Relaxed surfaces of Nb4Ta2P3C2Sn (P-6m2)

Miller indices refer to the conventional cell with roughly a = 3.3 Å, c = 19.2 Å. A slab's termination, or an adsorbate's site, needn't be the most stable one. Unless it was free, the lattice is the bulk crystal's, which may come from another functional.

A (0001) slab (2 C, 4 Nb, 3 P, 1 Sn and 2 Ta atoms), relaxed in r2SCAN with the first 5 atoms held:
12
Lattice="3.3089 0 0 -1.6545 2.8656 0 0 0 31.7788" pbc="T T F"
Nb 0 0 11.967
P 0 1.91 13.726
Nb 0 0 15.346
P 0 1.91 17.024
Nb 0 0 18.703
Sn 0 0 7.192
Ta 0 1.91 9.686
C 1.654 0.955 10.751
P 0 1.91 20.323
Nb 0 0 22.063
C 1.654 0.955 23.294
Ta 0 1.91 24.325
